Relaxed surfaces of Pd2O6BaSr3 (Pmm2)

Miller indices refer to the conventional cell with roughly a = 3.6 Å, b = 4.0 Å, c = 13.0 Å. A slab's termination, or an adsorbate's site, needn't be the most stable one. Unless it was free, the lattice is the bulk crystal's, which may come from another functional.

A (001) slab (1 Ba, 6 O, 2 Pd and 3 Sr atoms), relaxed in r2SCAN with the first 4 atoms held:
12
Lattice="3.618 0 0 0 4.027 0 0 0 26.32" pbc="T T F"
Sr 0 0 11.904
O 1.809 2.014 12.048
O 0 0 14.345
Sr 1.809 2.014 14.516
O 1.809 2.014 7.942
Ba 0 0 8.024
Pd 1.809 2.014 9.997
O 1.809 0 10.072
Pd 0 0 16.399
O 0 2.014 16.438
Sr 1.809 2.014 18.249
O 0 0 18.434
